Crystal record: KLi2CuO2 (I4/mmm)

KLi2CuO2 was modelled from CsNa2CuO2 (I4/mmm; itself a constructed crystal) by replacing Cs by K, then replacing Na by Li.

Structure relaxed by r2SCAN in our DFT code. Also run on that structure: the hybrid HSE06 (our DFT code) and RPA@r2SCAN (VASP). Relaxed separately: PBEsol (our DFT code).

Computing times, on virtual CPUs of a shared AMD EPYC server
Method | k-points | One run
r2SCAN (our DFT code) | 10×10×10 | 40 s on 1 CPU
r2SCAN (VASP) | 10×10×10 | not given
PBEsol (our DFT code) | 10×10×10 | 26 s on 1 CPU
LAK (VASP) | 10×10×10 | not given
HSE06 (our DFT code) | 10×10×10 | 51 s on 8 CPUs
RPA@r2SCAN (VASP) | n/a | not given
HSE06+BSE (VASP) | 8×8×8 | not given
One run is the wall time to compute the 6-atom cell from scratch, at fixed geometry with those k-points, plus any analysis of its bands, orbitals and charges, which differs between methods. The time of a method with +BSE in its name includes its semilocal bands and screening, but not the run whose gap it borrows. The RPA's time for a cell covers about twenty starts of its program, on the primitive cell and several k-meshes, which count as one run.

The RPA's numerical error is about 5 meV per atom in a crystal with a clear gap and 15 in one without, or at times three times that, so it doesn't resolve smaller differences.

{"space_group": "I4/mmm (No. 139)", "abc_angstrom": [4.015, 4.015, 9.53], "angles": [90, 90, 90], "sites": [["O", "4e", 0, 0, 0.3126], ["Li", "4d", 0, 0.5, 0.25], ["Cu", "2b", 0, 0, 0.5], ["K", "2a", 0, 0, 0]]}

Property | Method and value
Band gap (eV) | r2SCAN gives 2.85, HSE06 gives 4.05, PBEsol gives 2.34
Formation energy (eV/atom) | r2SCAN gives −1.395, PBEsol gives −1.299, RPA@r2SCAN gives −1.444
Volume per atom (Å³) | r2SCAN gives 12.80, PBEsol gives 12.72
Harmonic-mean electron mass (m_e) | HSE06 gives 0.812
Highest TO phonon at Γ (cm⁻¹) | PBEsol gives 635

In r2SCAN the gap is indirect; the valence edge is mainly O p and Cu d. Excitons were added by the Bethe-Salpeter equation (HSE06+BSE, in VASP), on r2SCAN bands moved rigidly to the gap of HSE06. In tests, such excitons' binding energies lay 10 to 90% above those of published calculations. The ions are held still. In a polar crystal their screening weakens the real binding, at times severalfold if it is well under 1 eV. The equation's k-mesh and limited bands can put its refractive index 5% off, or 10% near the absorption edge. HSE06's gap is often 1 to 3 eV too narrow in a wide-gap crystal, and about 1 eV in a thin film, which puts the excitons too low by as much, and an index up to 15% too high. In HSE06+BSE, the lowest direct exciton's binding energy is 1.67 eV, the lowest bright exciton's energy is 3.52 eV and the mean refractive index at 589 nm is 2.01. The binding energy counts from the smallest direct gap, and that exciton is dark or weak. The cohesive energies that follow leave out zero-point motion and spin-orbit coupling. Auxiliary-field quantum Monte Carlo (AFQMC, in our DFT code with VASP) gives a cohesive energy of 3.65 ± 0.05 eV/atom at the r2SCAN geometry, while PBEsol gives 3.82, r2SCAN gives 3.65, Hartree-Fock gives 1.94 and the RPA on Hartree-Fock's orbitals gives 3.23.

At 0 K, PBEsol finds it unstable, with imaginary vibration at the zone centre (down to 55i cm⁻¹).